Relaxed structures: C2/m Hf2Te(100) on Fm-3m Cu(100)

2 cells of Hf2Te(100) on 12 of Cu(100), with [010] along [011]; the film is strained by +1.4% and +0.6% in the plane and −1.0% along its normal. The learned potential PET-MAD placed the film on the substrate, for up to three pairs of terminations. DFT then relaxed up to 6 Å on each side of the interface, with the rest of the substrate held and the rest of the film rigid, and the same atoms of each slab alone.

The interface (84 Cu, 32 Hf and 16 Te atoms), relaxed in r2SCAN+rVV10:
132
Lattice="7.5718 0 0 0 10.0957 0 0 0 38.4" pbc="T T F"
Cu 0 2.523 6.577
Cu 2.524 2.523 6.577
Cu 5.048 2.523 6.577
Cu 0 5.047 6.577
Cu 2.524 5.047 6.577
Cu 5.048 5.047 6.577
Cu 0 7.571 6.577
Cu 2.524 7.571 6.577
Cu 5.048 7.571 6.577
Cu 0 10.095 6.577
Cu 2.524 10.095 6.577
Cu 5.048 10.095 6.577
Cu 1.261 1.261 8.295
Cu 3.785 1.261 8.295
Cu 6.309 1.261 8.295
Cu 1.261 3.784 8.295
Cu 3.785 3.784 8.295
Cu 6.309 3.784 8.295
Cu 1.261 6.308 8.295
Cu 3.785 6.308 8.295
Cu 6.309 6.308 8.295
Cu 1.261 8.832 8.295
Cu 3.785 8.832 8.295
Cu 6.309 8.832 8.295
Cu 0.001 0.001 10.072
Cu 2.525 0.001 10.072
Cu 5.048 0.001 10.072
Cu 0.001 2.525 10.072
Cu 2.525 2.525 10.072
Cu 5.048 2.525 10.072
Cu 0.001 5.049 10.072
Cu 2.525 5.049 10.072
Cu 5.048 5.049 10.072
Cu 0.001 7.573 10.072
Cu 2.525 7.573 10.072
Cu 5.048 7.573 10.072
Cu 1.262 1.262 11.826
Cu 3.786 1.262 11.826
Cu 6.31 1.262 11.826
Cu 1.262 3.786 11.826
Cu 3.786 3.786 11.826
Cu 6.31 3.786 11.826
Cu 1.262 6.31 11.826
Cu 3.786 6.31 11.826
Cu 6.31 6.31 11.826
Cu 1.262 8.834 11.826
Cu 3.786 8.834 11.826
Cu 6.31 8.834 11.826
Cu 2.525 0.001 13.62
Cu 5.05 0.004 13.613
Cu 7.571 0.004 13.613
Cu 2.524 2.515 13.598
Cu 5.05 2.508 13.591
Cu 7.57 2.509 13.591
Cu 2.524 5.043 13.598
Cu 0.003 5.058 13.601
Cu 5.045 5.058 13.6
Cu 0.002 7.595 13.617
Cu 2.524 7.581 13.619
Cu 5.047 7.595 13.617
Cu 6.309 3.773 15.307
Cu 6.31 1.237 15.44
Cu 1.242 1.259 15.392
Cu 3.807 1.258 15.392
Cu 1.268 3.781 15.365
Cu 3.779 3.78 15.365
Cu 1.271 6.316 15.371
Cu 3.778 6.315 15.37
Cu 6.31 6.372 15.354
Cu 1.253 8.827 15.414
Cu 3.797 8.826 15.414
Cu 6.311 8.885 15.433
Cu 5.061 5.07 17.024
Cu 7.557 5.072 17.024
Cu 2.524 0.001 17.091
Cu 2.524 2.486 17.112
Cu 5.057 2.54 17.117
Cu 7.564 2.542 17.117
Cu 2.523 5.053 17.151
Cu 2.528 7.493 17.212
Cu 5.061 7.606 17.212
Cu 7.565 7.608 17.212
Cu 0.025 0.023 17.293
Cu 5.023 0.021 17.292
Te 6.309 4.007 19.27
Hf 0.77 6.242 19.383
Hf 4.276 6.243 19.382
Hf 6.31 8.612 19.449
Hf 2.522 8.737 19.447
Te 2.523 3.824 19.453
Te 0.591 0.696 20.047
Te 4.457 0.695 20.047
Hf 0.554 3.205 21.429
Hf 4.492 3.205 21.429
Hf 2.523 5.814 21.846
Hf 6.309 5.838 21.772
Hf 0.644 8.156 21.822
Hf 4.403 8.156 21.822
Hf 2.524 0.648 22.262
Hf 6.31 0.66 22.287
Te 2.523 3.239 23.57
Te 6.309 3.252 23.645
Hf 0.629 5.404 24.225
Hf 4.415 5.404 24.225
Hf 2.524 7.725 24.281
Hf 6.31 7.725 24.281
Te 0.632 10.019 24.385
Te 4.418 10.019 24.385
Te 0.631 3.822 26.793
Te 4.417 3.822 26.793
Hf 2.526 6.109 26.902
Hf 6.312 6.109 26.902
Hf 0.631 8.43 26.959
Hf 4.417 8.43 26.959
Te 2.525 0.528 27.611
Te 6.311 0.528 27.611
Hf 2.523 3.165 28.887
Hf 6.309 3.165 28.887
Hf 0.63 5.75 29.244
Hf 4.416 5.75 29.244
Hf 2.523 8.067 29.427
Hf 6.309 8.067 29.427
Hf 0.631 0.571 29.823
Hf 4.417 0.571 29.823
Te 0.628 3.19 31.101
Te 4.414 3.19 31.101
Hf 2.521 5.432 31.492
Hf 6.307 5.432 31.492
Hf 0.63 7.721 31.75
Hf 4.416 7.721 31.75
Te 2.525 9.964 31.904
Te 6.311 9.964 31.904

The strained slab of C2/m Hf2Te(100) alone (32 Hf and 16 Te atoms), relaxed in r2SCAN+rVV10:
48
Lattice="7.5718 0 0 0 10.0957 0 0 0 25.92" pbc="T T F"
Te 2.525 4.085 6.619
Te 6.311 4.085 6.619
Hf 0.632 6.327 6.935
Hf 4.418 6.327 6.935
Hf 2.525 8.662 7.091
Hf 6.311 8.662 7.091
Te 0.632 0.753 7.335
Te 4.418 0.753 7.335
Hf 0.631 3.262 8.706
Hf 4.418 3.262 8.706
Hf 2.525 5.888 9.173
Hf 6.311 5.888 9.173
Hf 0.632 8.198 9.279
Hf 4.418 8.198 9.279
Hf 2.525 0.722 9.62
Hf 6.311 0.722 9.62
Te 2.524 3.329 10.911
Te 6.31 3.329 10.911
Hf 0.631 5.485 11.624
Hf 4.417 5.485 11.624
Hf 2.525 7.806 11.68
Hf 6.311 7.806 11.68
Te 0.633 0.004 11.784
Te 4.419 0.004 11.784
Te 0.632 3.903 14.191
Te 4.418 3.903 14.191
Hf 2.527 6.19 14.3
Hf 6.313 6.19 14.3
Hf 0.632 8.511 14.357
Hf 4.418 8.511 14.357
Te 2.526 0.609 15.01
Te 6.312 0.609 15.01
Hf 2.525 3.246 16.286
Hf 6.311 3.246 16.286
Hf 0.631 5.831 16.642
Hf 4.417 5.831 16.642
Hf 2.524 8.148 16.825
Hf 6.31 8.148 16.825
Hf 0.633 0.652 17.222
Hf 4.418 0.652 17.222
Te 0.629 3.27 18.499
Te 4.415 3.27 18.499
Hf 2.522 5.513 18.89
Hf 6.308 5.513 18.89
Hf 0.631 7.802 19.149
Hf 4.417 7.802 19.149
Te 2.526 10.045 19.302
Te 6.312 10.045 19.302
